Relaxed crystal structures

FeNbTe2 (Pmna), relaxed in r2SCAN+rVV10:
{"group": "Pmna", "cell": {"a": 8.044, "b": 7.398, "c": 6.338}, "sites": [["Nb", "4e", 0.2968, 0, 0], ["Fe", "4h", 0, 0.1149, 0.1346], ["Te", "4g", 0.25, 0.3164, 0.25], ["Te", "4h", 0, 0.2262, 0.7428]]}

Ni2NbTe2 (Pnma), relaxed in r2SCAN+rVV10:
{"group": "Pnma", "cell": {"a": 6.408, "b": 3.607, "c": 17.204}, "sites": [["Nb", "4c", 0.0979, 0.25, 0.2777], ["Ni", "4c", 0.4019, 0.75, 0.3153], ["Ni", "4c", 0.791, 0.75, 0.3172], ["Te", "4c", 0.098, 0.75, 0.4071], ["Te", "4c", 0.5938, 0.25, 0.3906]]}

NbNi5Te2 (I4/mmm), relaxed in r2SCAN+rVV10:
{"group": "I4/mmm", "cell": {"a": 3.725, "c": 18.848}, "sites": [["Nb", "2a", 0, 0, 0], ["Ni", "2b", 0, 0, 0.5], ["Ni", "8g", 0, 0.5, 0.0913], ["Te", "4e", 0, 0, 0.3197]]}

Ni3Te (I4/mmm), relaxed in r2SCAN+rVV10:
{"group": "I4/mmm", "cell": {"a": 3.584, "c": 19.564}, "sites": [["Ni", "2a", 0, 0, 0], ["Ni", "2b", 0, 0, 0.5], ["Ni", "8g", 0, 0.5, 0.0852], ["Te", "4e", 0, 0, 0.3261]]}

NbNi5I2 (I4/mmm), relaxed in r2SCAN+rVV10:
{"group": "I4/mmm", "cell": {"a": 3.7, "c": 20.216}, "sites": [["Nb", "2a", 0, 0, 0], ["Ni", "2b", 0, 0, 0.5], ["Ni", "8g", 0, 0.5, 0.0861], ["I", "4e", 0, 0, 0.322]]}

NbNi8Te2 (P-3), relaxed in r2SCAN+rVV10:
{"group": "P-3", "cell": {"a": 4.356, "c": 10.415}, "sites": [["Nb", "1a", 0, 0, 0], ["Ni", "2d", "1/3", "2/3", 0.0013], ["Ni", "6g", 0.352, 0.0118, 0.1962], ["Te", "2d", "1/3", "2/3", 0.3888]]}

NbNi5Te2 (I4/mmm), relaxed in r2SCAN+rVV10:
{"group": "I4/mmm", "cell": {"a": 3.59, "c": 20.699}, "sites": [["Ni", "2a", 0, 0, 0], ["Nb", "2b", 0, 0, 0.5], ["Ni", "8g", 0, 0.5, 0.0884], ["Te", "4e", 0, 0, 0.3245]]}

NbNi5I2 (I4/mmm), relaxed in r2SCAN+rVV10:
{"group": "I4/mmm", "cell": {"a": 3.656, "c": 20.949}, "sites": [["Ni", "2a", 0, 0, 0], ["Nb", "2b", 0, 0, 0.5], ["Ni", "8g", 0, 0.5, 0.0856], ["I", "4e", 0, 0, 0.3245]]}

Ni2Te (Cmcm), relaxed in r2SCAN+rVV10:
{"group": "Cmcm", "cell": {"a": 3.613, "b": 15.93, "c": 3.63}, "sites": [["Te", "4c", 0, 0.1591, 0.25], ["Ni", "4c", 0, 0.948, 0.25], ["Ni", "4c", 0, 0.5531, 0.25]]}

NbNi7Te3 (Cmcm), relaxed in r2SCAN+rVV10:
{"group": "Cmcm", "cell": {"a": 3.692, "b": 53.602, "c": 3.701}, "sites": [["Nb", "4c", 0, 0.1613, 0.25], ["Ni", "4c", 0, 0.9849, 0.25], ["Ni", "4c", 0, 0.5153, 0.25], ["Ni", "4c", 0, 0.8711, 0.25], ["Ni", "4c", 0, 0.6289, 0.25], ["Ni", "4c", 0, 0.3386, 0.25], ["Ni", "4c", 0, 0.8062, 0.25], ["Ni", "4c", 0, 0.6938, 0.25], ["Te", "4c", 0, 0.046, 0.25], ["Te", "4c", 0, 0.4028, 0.25], ["Te", "4c", 0, 0.2746, 0.25]]}
